Relaxed structures from a DFT study of an O vacancy holding one H in amorphous In-Ga-Zn oxide (In:Ga:Zn = 3:1:2)

They can include metastable forms and reference structures, such as a clean host or a free molecule. Learned potentials proposed many of the starting structures, and made any amorphous part.

A periodic cell (Ga12HIn36O95Zn24, charge +1), relaxed in r2SCAN:
168
Lattice="13.0442 0 0 0 13.0442 0 0 0 13.0442" pbc="T T T"
O 3.384 0.083 0.081
O 11.75 9.911 0.125
O 5.976 1.495 0.205
O 8.903 9.653 0.215
O 8.952 1.729 0.546
In 2.191 11.425 0.452
In 7.598 0.176 0.833
Ga 12.198 1.401 0.774
O 0.947 1.664 0.833
O 1.222 7.986 0.762
O 9.665 4.274 0.964
In 10.27 11.208 1.031
O 8.257 6.923 1.055
O 11.738 12.737 1.19
O 6.328 4.427 1.336
O 3.689 5.642 1.313
Ga 7.93 8.658 1.417
O 3.502 2.434 1.532
O 6.075 8.994 1.45
O 4.148 11.262 1.57
Zn 5.306 7.021 1.704
In 4.525 0.509 1.843
In 10.101 6.133 1.841
In 12.79 9.086 1.859
Ga 9.543 2.751 1.986
O 8.735 12.043 2.109
O 11.381 2.339 2.249
Zn 4.463 4.015 2.156
O 1.11 11.04 2.21
In 2.22 6.914 2.25
O 11.192 7.791 2.554
O 6.376 0.212 2.697
In 1.863 1.831 2.745
O 11.319 10.419 2.795
O 3.854 8.033 2.925
In 4.612 9.933 3.014
O 8.432 9.176 3.106
In 12.323 12.178 3.13
O 11.618 5.198 3.191
O 8.333 2.83 3.316
In 7.237 4.739 3.335
O 0.964 3.567 3.378
Ga 12.155 3.506 3.493
O 5.964 6.548 3.539
O 0.824 8.065 3.515
O 3.374 0.573 3.723
O 5.512 3.444 3.735
O 8.834 6.025 3.662
O 0.716 0.419 3.826
In 7.801 11.414 3.803
Zn 2.191 11.994 3.794
O 2.79 5.656 3.904
Zn 10.242 9.293 4.008
In 6.796 1.684 4.142
In 12.245 6.877 4.22
In 7.063 8.155 4.341
O 6.162 10.252 4.325
O 3.256 10.505 4.514
Ga 1.748 4.459 4.809
Zn 1.77 9.216 4.814
O 11.285 12.691 4.848
In 4.1 6.967 4.918
O 7.892 0.061 5.109
O 12.008 2.973 5.247
O 9.139 10.597 5.285
Zn 4.828 3.95 5.438
O 11.422 8.446 5.368
O 2.943 3.298 5.595
Zn 8.859 5.837 5.602
O 7.485 4.381 5.652
O 0.414 5.497 5.686
In 12.496 1.034 5.798
O 0.845 10.71 5.801
O 5.572 1.645 5.921
O 5.411 8.318 5.916
In 3.404 1.258 5.983
O 2.6 7.978 6.016
O 8.065 7.701 6.051
In 9.709 12.569 6.215
In 4.571 10.253 6.267
O 4.88 5.601 6.434
O 1.341 0.636 6.535
Zn 12.022 4.357 6.589
Zn 12.482 9.665 6.617
Zn 6.575 13.039 6.637
O 10.499 5.686 6.697
O 3.557 12.152 6.715
Zn 1.245 6.909 6.882
Ga 1.674 11.897 6.926
In 8.271 9.797 7.037
Zn 10.968 7.54 7.12
O 10.904 0.934 7.215
O 6.295 11.19 7.163
In 7.228 3.224 7.305
In 6.399 7.066 7.411
O 7.772 1.224 7.618
O 12.84 7.985 7.643
H 11.923 10.748 7.752
O 9.229 11.521 7.987
O 9.806 8.69 8.087
O 3.642 1.534 8.166
Zn 4.081 5.333 8.187
Zn 10.173 2.238 8.294
O 8.132 6.161 8.301
O 11.53 3.85 8.431
Ga 9.941 5.136 8.443
O 2.284 6.363 8.413
O 3.988 9.76 8.388
O 8.863 3.632 8.639
O 7.148 8.795 8.564
Zn 3.776 12.757 8.611
O 6.02 4.106 8.775
Zn 3.303 7.983 8.785
O 1.649 11.792 8.781
O 5.019 6.943 9.099
In 10.605 10.4 9.145
In 5.856 10.391 9.216
O 0.175 1.371 9.323
O 3.194 4.026 9.276
In 2.064 2.205 9.393
Ga 8.697 7.716 9.419
In 7.846 0.539 9.53
Zn 0.087 8.054 9.552
O 10.309 6.503 9.673
Zn 7.413 5.001 9.85
Zn 0.244 12.614 9.859
In 4.839 2.949 10.034
O 7.274 11.717 9.985
In 1.748 5.357 10.211
O 1.881 8.659 10.175
O 4.346 11.834 10.173
O 9.556 1.45 10.338
In 12.233 2.891 10.333
In 2.626 10.575 10.268
O 6.176 1.403 10.398
O 11.887 9.253 10.464
O 11.505 12.015 10.468
O 13.029 6.388 10.578
O 9.178 9.319 10.55
O 7.688 6.757 10.81
Zn 5.868 7.526 10.79
O 1.069 3.496 10.857
O 3.365 1.642 11.005
Ga 11.354 5.949 11.129
O 10.899 4.183 11.169
O 6.056 9.452 11.209
Ga 10.486 0.216 11.393
O 2.884 6.373 11.604
Zn 12.615 10.642 11.612
In 7.91 10.664 11.621
O 1.179 11.638 11.563
In 4.987 0.222 11.654
O 7.585 4.073 11.776
O 4.796 3.941 11.966
O 11.501 1.629 12.107
In 9.442 3.154 12.129
Zn 2.074 8.08 12.083
In 10.464 8.623 12.059
O 3.159 9.866 12.338
O 9.299 12.22 12.34
Ga 4.182 5.573 12.556
Zn 2.534 1.912 12.749
Zn 7.474 5.977 12.656
O 10.822 6.743 12.689
O 5.578 6.784 12.678
O 6.372 11.845 12.73
Ga 6.271 3.3 12.932
In 5.124 10.12 12.975

A periodic cell (Ga12HIn36O95Zn24, charge +1), relaxed in HSE06:
168
Lattice="13.0442 0 0 0 13.0442 0 0 0 13.0442" pbc="T T T"
O 3.383 0.08 0.097
O 11.733 9.911 0.124
O 5.969 1.504 0.21
O 8.893 9.659 0.199
In 2.214 11.408 0.448
O 8.927 1.744 0.559
In 7.578 0.186 0.84
Ga 12.176 1.4 0.778
O 0.921 1.672 0.835
O 1.238 7.996 0.773
O 9.682 4.271 0.993
In 10.255 11.209 1.025
O 8.278 6.93 1.051
O 11.704 12.744 1.204
O 3.703 5.665 1.32
O 6.328 4.425 1.353
Ga 7.934 8.661 1.409
O 6.08 8.995 1.434
O 3.485 2.434 1.543
O 4.166 11.256 1.564
Zn 5.319 7.025 1.714
In 12.783 9.074 1.843
In 4.514 0.52 1.851
In 10.096 6.129 1.865
Ga 9.531 2.746 2.008
O 8.694 12.011 2.086
Zn 4.461 4.014 2.157
O 1.115 11.039 2.184
O 11.37 2.345 2.253
In 2.237 6.934 2.258
O 11.204 7.778 2.548
O 6.362 0.24 2.691
In 1.842 1.819 2.736
O 11.32 10.41 2.773
O 3.865 8.04 2.941
In 4.609 9.937 3.01
O 8.431 9.146 3.103
In 12.319 12.162 3.114
O 11.65 5.206 3.186
O 8.313 2.815 3.324
In 7.228 4.73 3.345
O 0.969 3.552 3.382
Ga 12.162 3.51 3.486
O 0.825 8.069 3.502
O 5.982 6.564 3.551
O 3.346 0.568 3.694
O 5.514 3.454 3.742
O 8.852 5.954 3.662
O 0.695 0.406 3.798
In 7.807 11.415 3.806
Zn 2.189 11.987 3.774
O 2.786 5.669 3.905
Zn 10.249 9.276 3.993
In 6.781 1.683 4.15
In 12.267 6.879 4.206
In 7.041 8.186 4.346
O 6.17 10.254 4.292
O 3.269 10.504 4.513
Ga 1.753 4.458 4.8
Zn 1.786 9.209 4.815
O 11.291 12.658 4.837
In 4.104 6.966 4.926
O 7.899 0.057 5.106
O 12.012 2.96 5.231
O 9.126 10.58 5.267
Zn 4.822 3.947 5.446
O 11.428 8.417 5.362
O 2.94 3.294 5.59
Zn 8.838 5.824 5.608
O 7.47 4.353 5.668
O 0.419 5.482 5.686
In 12.475 1.022 5.77
O 0.852 10.687 5.812
O 5.53 1.603 5.886
O 5.398 8.335 5.914
In 3.377 1.258 5.992
O 8.045 7.7 6.036
O 2.595 7.954 6.007
In 9.716 12.544 6.194
In 4.567 10.265 6.276
O 4.884 5.611 6.436
O 1.313 0.613 6.499
Zn 6.569 0 6.629
Zn 12.011 4.338 6.578
Zn 12.493 9.64 6.619
O 10.49 5.664 6.703
O 3.538 12.151 6.708
Zn 1.251 6.889 6.893
Ga 1.663 11.89 6.922
In 8.295 9.779 7.029
Zn 10.98 7.514 7.117
O 10.876 0.939 7.166
O 6.285 11.192 7.153
In 7.241 3.246 7.337
In 6.396 7.091 7.411
O 7.712 1.244 7.65
O 12.844 7.968 7.649
H 11.947 10.735 7.778
O 9.267 11.473 7.941
O 9.815 8.668 8.083
O 3.582 1.527 8.161
Zn 4.095 5.349 8.203
Zn 10.173 2.21 8.314
O 8.119 6.166 8.288
O 11.523 3.822 8.435
Ga 9.953 5.116 8.443
O 2.296 6.37 8.43
O 4.008 9.777 8.393
O 7.159 8.811 8.55
Zn 3.735 12.752 8.609
O 8.862 3.634 8.654
O 6.023 4.096 8.802
Zn 3.314 7.998 8.795
O 1.653 11.787 8.78
O 5.032 6.964 9.095
In 10.614 10.38 9.135
In 5.874 10.414 9.202
O 3.207 4.037 9.297
O 0.192 1.384 9.367
In 2.07 2.229 9.418
Ga 8.704 7.708 9.404
In 7.802 0.584 9.56
Zn 0.098 8.063 9.56
O 10.302 6.477 9.669
Zn 7.428 5.007 9.849
Zn 0.247 12.614 9.852
O 7.304 11.732 9.957
In 4.835 2.979 10.078
In 1.758 5.377 10.22
O 1.897 8.677 10.183
O 4.344 11.849 10.177
O 9.557 1.426 10.303
In 12.24 2.905 10.343
In 2.636 10.585 10.278
O 6.142 1.418 10.425
O 9.184 9.322 10.541
O 11.883 9.255 10.466
O 11.51 12.015 10.462
O 13.03 6.384 10.565
O 1.063 3.528 10.84
O 7.698 6.761 10.799
Zn 5.892 7.552 10.787
O 3.359 1.665 11.026
Ga 11.36 5.955 11.125
O 10.913 4.183 11.188
O 6.073 9.482 11.198
Ga 10.482 0.214 11.374
O 2.886 6.369 11.621
In 7.923 10.684 11.599
Zn 12.6 10.653 11.616
O 1.19 11.612 11.574
In 4.963 0.233 11.665
O 7.61 4.07 11.801
O 4.817 3.959 11.987
O 11.474 1.633 12.112
Zn 2.102 8.089 12.092
In 10.457 8.633 12.052
In 9.466 3.181 12.176
O 3.195 9.874 12.339
O 9.307 12.221 12.333
Ga 4.197 5.588 12.568
Zn 7.486 5.993 12.649
O 5.591 6.79 12.669
O 10.821 6.76 12.668
O 6.377 11.866 12.707
Zn 2.527 1.913 12.774
Ga 6.288 3.305 12.948
In 5.153 10.138 12.971

A periodic cell (Ga12HIn36O95Zn24, charge -1), relaxed in r2SCAN:
168
Lattice="13.0442 0 0 0 13.0442 0 0 0 13.0442" pbc="T T T"
O 11.811 10.002 0.117
O 3.339 0.093 0.203
O 8.962 9.659 0.217
O 5.912 1.498 0.346
In 2.309 11.297 0.465
O 8.957 1.703 0.573
O 1.222 7.974 0.71
Ga 12.178 1.379 0.821
In 7.55 0.195 0.924
O 0.89 1.745 0.896
O 9.684 4.256 0.984
O 8.296 6.897 1.003
In 10.335 11.22 1.082
O 6.317 4.485 1.259
O 3.68 5.642 1.28
Ga 7.984 8.629 1.388
O 6.131 8.948 1.422
O 11.635 12.821 1.437
O 4.337 11.271 1.506
O 3.429 2.431 1.608
Zn 5.303 7.016 1.677
In 10.133 6.134 1.834
In 12.895 9.215 1.885
In 4.517 0.555 1.965
Ga 9.551 2.74 2.019
O 8.718 12.006 2.106
Zn 4.398 4.023 2.165
In 2.229 6.929 2.202
O 1.377 10.74 2.18
O 11.366 2.338 2.341
O 11.249 7.813 2.514
O 6.391 0.238 2.811
In 1.791 1.71 2.833
O 3.88 8.036 2.885
O 11.407 10.506 2.865
In 4.651 9.941 2.981
O 8.484 9.103 3.075
O 11.626 5.17 3.227
O 8.309 2.813 3.307
In 7.223 4.721 3.27
O 0.971 3.508 3.422
O 5.976 6.549 3.518
O 0.871 8.035 3.491
Ga 12.172 3.479 3.587
O 8.841 5.972 3.613
In 11.775 12.508 3.57
O 0.668 0.162 3.68
O 5.517 3.467 3.664
O 3.359 0.542 3.79
Zn 2.05 11.847 3.778
O 2.802 5.649 3.857
Zn 10.305 9.241 3.916
In 7.838 11.486 3.87
In 12.3 6.875 4.179
In 6.843 1.695 4.296
In 7.058 8.182 4.297
O 6.223 10.258 4.281
O 3.334 10.491 4.483
Ga 1.782 4.451 4.8
Zn 1.876 9.165 4.758
In 4.131 6.95 4.886
O 7.966 0.093 5.18
O 9.229 10.525 5.206
O 11.464 8.411 5.348
O 12.098 3 5.366
Zn 4.868 3.961 5.415
O 2.98 3.369 5.646
Zn 8.817 5.804 5.553
O 7.509 4.331 5.652
O 0.432 5.511 5.657
O 0.951 10.61 5.723
O 5.406 8.357 5.882
In 3.535 1.304 6.018
O 5.586 2.072 6.001
O 8.045 7.677 6.006
O 2.63 7.919 5.999
In 10.382 12.319 6.071
In 4.584 10.33 6.256
O 1.529 0.864 6.428
O 4.909 5.626 6.44
Zn 11.97 4.491 6.575
Zn 12.635 9.567 6.57
In 12.582 1.435 6.657
O 10.427 5.718 6.68
O 3.523 12.182 6.671
Ga 1.438 12.05 6.81
Zn 1.291 6.859 6.871
In 8.31 9.696 6.949
O 10.542 1.182 6.977
Zn 7.491 12.648 6.986
Zn 10.986 7.543 7.098
O 12.517 12.387 7.09
O 6.431 11.046 7.159
In 7.024 3.215 7.305
In 6.363 7.095 7.394
O 12.862 7.876 7.64
O 9.334 11.501 7.75
O 7.696 1.278 7.908
H 11.975 10.306 7.92
O 9.777 8.624 8.078
Zn 4.067 5.329 8.196
O 3.722 1.525 8.307
Zn 9.722 2.167 8.265
O 8.069 6.169 8.287
O 11.388 3.874 8.37
Ga 9.834 5.138 8.408
O 2.305 6.382 8.432
O 4.026 9.802 8.381
O 7.173 8.768 8.581
Zn 3.694 12.676 8.554
O 8.68 3.697 8.72
O 1.672 11.923 8.745
O 5.894 4.118 8.821
Zn 3.303 8.028 8.786
O 0.022 1.509 8.898
Zn 12.843 12.563 9.033
O 4.998 6.973 9.101
In 10.555 10.319 9.132
O 3.081 3.994 9.225
In 5.903 10.393 9.217
In 1.991 2.114 9.379
Ga 8.66 7.68 9.435
Zn 0.094 8.066 9.545
O 10.251 6.47 9.669
In 7.695 0.663 9.857
Zn 7.357 4.968 9.852
O 7.448 11.709 9.877
In 4.695 2.909 10.015
O 1.882 8.708 10.144
In 12.086 2.894 10.177
In 1.685 5.311 10.174
O 4.387 11.858 10.183
In 2.584 10.657 10.264
O 11.492 12.043 10.326
O 9.537 1.491 10.408
O 12.984 6.363 10.518
O 11.917 9.265 10.497
O 9.215 9.283 10.559
O 6.082 1.516 10.69
O 0.93 3.422 10.722
O 7.661 6.704 10.823
Zn 5.876 7.533 10.771
O 3.228 1.632 11.074
Ga 11.316 5.94 11.107
O 10.877 4.169 11.203
O 6.176 9.463 11.187
Ga 10.535 0.211 11.375
Zn 12.657 10.74 11.536
O 2.812 6.325 11.58
In 7.995 10.689 11.607
O 1.273 11.562 11.689
In 4.846 0.217 11.759
O 7.548 4.021 11.786
O 4.732 3.924 11.951
Zn 2.112 8.097 12.05
O 11.565 1.576 12.098
In 10.555 8.655 12.099
In 9.417 3.16 12.172
O 3.302 9.795 12.28
O 9.403 12.186 12.322
Ga 4.145 5.571 12.521
O 5.529 6.797 12.635
Zn 7.407 5.923 12.684
O 10.849 6.744 12.681
O 6.449 11.896 12.658
Zn 2.464 1.895 12.844
Ga 6.204 3.27 12.914
In 5.239 10.107 12.945

A periodic cell (Ga12HIn36O95Zn24, charge -1), relaxed in HSE06:
168
Lattice="13.0442 0 0 0 13.0442 0 0 0 13.0442" pbc="T T T"
O 11.794 10.003 0.126
O 3.351 0.076 0.198
O 8.957 9.654 0.209
O 5.909 1.504 0.31
In 2.332 11.279 0.467
O 8.931 1.713 0.587
O 1.237 7.98 0.723
Ga 12.15 1.373 0.84
In 7.527 0.205 0.93
O 0.866 1.718 0.902
O 9.704 4.251 0.993
O 8.315 6.894 0.999
In 10.316 11.22 1.086
O 6.309 4.474 1.271
O 3.69 5.661 1.285
Ga 7.991 8.623 1.387
O 6.141 8.946 1.41
O 4.342 11.257 1.507
O 11.581 12.831 1.471
O 3.409 2.426 1.608
Zn 5.314 7.02 1.684
In 10.129 6.125 1.855
In 12.896 9.212 1.878
In 4.497 0.565 1.953
Ga 9.537 2.743 2.033
O 8.667 11.972 2.085
Zn 4.393 4.016 2.155
In 2.246 6.949 2.211
O 1.38 10.734 2.164
O 11.351 2.35 2.351
O 11.266 7.792 2.504
O 6.362 0.286 2.78
In 1.769 1.698 2.83
O 3.889 8.047 2.899
O 11.401 10.493 2.853
In 4.655 9.946 2.986
O 8.494 9.058 3.077
O 11.64 5.171 3.244
O 8.286 2.812 3.307
In 7.209 4.718 3.273
O 0.971 3.493 3.43
O 5.988 6.565 3.529
O 0.875 8.042 3.484
Ga 12.173 3.478 3.594
O 8.847 5.917 3.61
In 11.774 12.478 3.583
O 0.65 0.149 3.661
O 5.508 3.482 3.67
O 3.335 0.538 3.76
Zn 2.058 11.852 3.762
O 2.797 5.665 3.859
Zn 10.308 9.229 3.917
In 7.856 11.489 3.881
In 12.318 6.879 4.164
O 6.242 10.26 4.248
In 6.81 1.708 4.283
In 7.046 8.204 4.304
O 3.353 10.496 4.491
Ga 1.783 4.455 4.792
Zn 1.893 9.169 4.76
In 4.132 6.958 4.892
O 7.903 0.102 5.149
O 9.216 10.523 5.212
O 11.476 8.392 5.343
O 12.109 2.985 5.37
Zn 4.864 3.968 5.424
O 2.974 3.373 5.645
Zn 8.791 5.794 5.555
O 7.486 4.313 5.662
O 0.436 5.507 5.655
O 0.965 10.605 5.741
O 5.398 8.376 5.878
In 3.519 1.319 6.04
O 5.566 2.071 5.999
O 8.028 7.685 6.001
O 2.624 7.904 5.99
In 10.435 12.289 6.101
In 4.588 10.345 6.268
O 1.52 0.85 6.404
O 4.909 5.646 6.443
Zn 11.958 4.488 6.556
Zn 12.65 9.55 6.572
In 12.588 1.427 6.66
O 10.417 5.711 6.674
O 3.529 12.195 6.673
Ga 1.445 12.047 6.818
Zn 1.292 6.85 6.88
O 10.556 1.163 6.973
In 8.321 9.697 6.956
Zn 7.488 12.655 6.957
Zn 10.991 7.532 7.093
O 12.529 12.387 7.106
O 6.439 11.044 7.156
In 7.015 3.203 7.307
In 6.361 7.117 7.39
O 12.864 7.876 7.648
O 9.359 11.479 7.751
O 7.694 1.273 7.904
H 11.975 10.322 7.923
O 9.781 8.62 8.075
Zn 4.079 5.344 8.21
O 3.679 1.534 8.311
Zn 9.713 2.147 8.255
O 8.058 6.174 8.274
O 11.38 3.865 8.362
Ga 9.829 5.128 8.393
O 2.31 6.388 8.445
O 4.054 9.813 8.373
O 7.183 8.777 8.575
Zn 3.674 12.685 8.563
O 8.676 3.695 8.691
O 5.895 4.097 8.824
Zn 3.313 8.04 8.79
O 1.68 11.911 8.752
O 0.037 1.527 8.905
Zn 12.858 12.578 9.043
O 5.01 6.989 9.096
In 10.568 10.3 9.135
In 5.915 10.398 9.214
O 3.092 4.01 9.253
In 1.992 2.146 9.402
Ga 8.665 7.674 9.421
Zn 0.104 8.072 9.556
O 10.243 6.451 9.654
In 7.685 0.662 9.848
Zn 7.366 4.963 9.834
O 7.441 11.715 9.883
In 4.692 2.921 10.035
In 12.089 2.922 10.157
In 1.695 5.331 10.185
O 1.901 8.722 10.15
O 4.375 11.859 10.189
In 2.587 10.664 10.281
O 11.504 12.049 10.333
O 9.524 1.47 10.394
O 12.98 6.354 10.502
O 11.919 9.269 10.504
O 6.053 1.49 10.643
O 9.223 9.287 10.556
O 0.918 3.451 10.706
O 7.667 6.699 10.805
Zn 5.896 7.547 10.771
O 3.22 1.646 11.084
Ga 11.312 5.941 11.093
O 10.876 4.165 11.198
O 6.185 9.48 11.185
Ga 10.529 0.211 11.367
O 2.815 6.32 11.599
In 8.004 10.696 11.601
Zn 12.641 10.754 11.553
O 1.283 11.529 11.71
In 4.843 0.221 11.752
O 7.575 4.012 11.799
O 4.755 3.938 11.952
O 11.529 1.581 12.12
Zn 2.14 8.102 12.062
In 10.553 8.664 12.098
In 9.44 3.158 12.196
O 3.331 9.797 12.288
O 9.416 12.173 12.315
Ga 4.16 5.576 12.53
O 5.545 6.79 12.627
Zn 7.43 5.935 12.665
O 10.846 6.757 12.652
O 6.451 11.904 12.652
Zn 2.452 1.876 12.86
Ga 6.221 3.279 12.916
In 5.261 10.119 12.949

A periodic cell (Ga12HIn36O95Zn24, charge +1), relaxed in r2SCAN:
168
Lattice="13.0442 0 0 0 13.0442 0 0 0 13.0442" pbc="T T T"
In 5.087 10.18 0.011
O 3.512 0.051 0.085
O 11.795 9.938 0.126
O 6.009 1.504 0.201
O 8.953 9.657 0.3
O 9.027 1.688 0.438
In 2.167 11.524 0.432
Ga 12.236 1.373 0.759
O 1.013 1.503 0.784
O 9.585 4.327 0.793
O 1.245 7.984 0.802
In 7.615 0.228 0.928
O 8.247 6.918 1.148
In 10.3 11.242 1.053
O 6.265 4.506 1.23
O 3.622 5.61 1.317
O 11.733 12.756 1.29
Ga 7.958 8.667 1.478
O 6.111 9.053 1.49
O 3.502 2.41 1.568
Zn 5.317 7.037 1.714
Ga 9.588 2.81 1.821
In 10.179 6.099 1.766
O 4.068 11.27 1.762
In 4.558 0.538 1.888
In 12.8 9.059 1.85
O 11.414 2.474 2.099
Zn 4.38 4.038 2.204
O 8.757 12.053 2.172
In 2.219 6.897 2.303
O 1.14 11.152 2.251
O 11.189 7.799 2.553
In 1.802 1.813 2.726
O 6.395 0.323 2.774
O 11.384 10.435 2.816
O 3.904 7.977 2.912
O 8.306 2.855 3.069
In 7.249 4.791 3.076
O 11.747 5.242 3.086
In 4.73 9.841 3.066
O 8.46 9.2 3.185
In 12.416 12.173 3.208
O 1.017 3.632 3.306
Ga 12.207 3.52 3.44
O 6.076 6.617 3.538
O 8.976 5.771 3.584
O 0.817 8.063 3.553
Zn 2.513 11.734 3.562
O 3.202 0.485 3.698
O 5.542 3.56 3.696
O 0.251 0.872 3.763
Zn 10.3 9.157 3.832
O 2.863 5.642 3.928
In 7.835 11.479 3.9
In 6.905 1.873 4.225
In 12.248 6.865 4.27
O 6.213 10.287 4.416
In 7.145 8.198 4.478
O 3.324 10.316 4.576
Ga 1.78 4.446 4.783
In 4.205 6.916 4.932
Zn 1.733 9.14 4.957
O 7.915 0.176 5.131
O 11.957 3.062 5.204
O 11.48 12.285 5.199
O 11.333 8.468 5.366
Zn 4.874 3.856 5.474
Zn 8.855 5.368 5.456
O 9.012 10.704 5.541
O 2.95 3.274 5.579
O 7.571 3.869 5.584
O 0.443 5.484 5.659
In 12.478 1.114 5.762
O 5.459 1.634 5.834
O 0.804 10.662 5.784
In 3.333 1.217 5.962
O 8.153 7.292 5.988
O 2.684 7.886 6.044
O 5.51 8.301 5.962
Zn 11.941 10.579 6.233
In 4.602 10.229 6.325
In 9.634 12.722 6.321
O 5 5.548 6.447
O 1.309 0.583 6.459
Zn 6.461 0.094 6.609
Zn 12.01 4.417 6.586
Zn 10.055 7.657 6.61
O 10.417 5.663 6.657
O 3.528 12.104 6.688
Zn 1.339 6.8 6.882
Ga 1.651 11.855 6.888
O 10.855 1.14 7.111
H 12.473 8.374 7.225
O 6.231 11.315 7.278
In 8.161 10.187 7.389
In 7.301 3.212 7.473
In 6.463 7.068 7.471
O 7.744 1.203 7.626
O 12.857 7.655 7.739
O 3.64 1.488 8.134
O 9.684 8.801 8.095
Zn 4.157 5.316 8.21
O 9.245 11.825 8.243
Zn 10.256 2.346 8.383
O 8.17 6.225 8.409
O 2.339 6.315 8.45
O 3.944 9.733 8.393
O 11.585 3.936 8.461
Ga 10.007 5.239 8.471
O 7.072 8.851 8.592
Zn 3.747 12.711 8.592
O 8.921 3.719 8.756
O 6.046 4.145 8.824
Zn 3.307 7.953 8.834
In 11.003 10.448 8.779
O 1.646 11.799 8.759
O 5.048 6.944 9.137
O 0.208 1.442 9.255
O 3.258 3.997 9.289
In 2.127 2.199 9.401
In 5.727 10.348 9.356
In 7.961 0.353 9.463
Ga 8.724 7.765 9.522
Zn 0.07 7.993 9.626
O 10.329 6.55 9.768
Zn 0.265 12.686 9.813
Zn 7.437 5.05 9.914
In 4.906 2.906 10.05
O 7.153 11.667 10.095
O 1.877 8.648 10.212
O 4.285 11.817 10.198
O 6.274 1.356 10.34
O 9.589 1.44 10.314
In 1.807 5.326 10.25
In 2.555 10.584 10.297
In 12.32 2.911 10.391
O 11.897 9.283 10.418
O 11.569 12.039 10.403
O 9.131 9.267 10.629
O 0.027 6.333 10.656
O 1.167 3.458 10.932
O 7.675 6.769 10.902
Zn 5.853 7.515 10.865
O 3.439 1.591 10.993
O 10.95 4.162 11.217
Ga 11.377 5.936 11.193
O 6.002 9.435 11.313
Ga 10.53 0.19 11.365
In 5.101 0.189 11.626
O 2.936 6.405 11.599
Zn 12.582 10.695 11.573
O 1.166 11.693 11.57
O 7.541 4.053 11.741
In 7.928 10.632 11.684
In 9.383 3.102 11.968
O 4.75 3.923 11.966
In 10.5 8.662 12.042
O 11.605 1.559 12.063
Zn 2.095 8.083 12.123
O 9.368 12.174 12.321
O 3.13 9.914 12.402
Ga 4.182 5.562 12.59
Zn 2.615 1.879 12.739
Zn 7.475 5.964 12.727
O 5.561 6.792 12.749
O 10.887 6.793 12.736
O 6.403 11.843 12.831
Ga 6.243 3.295 12.902
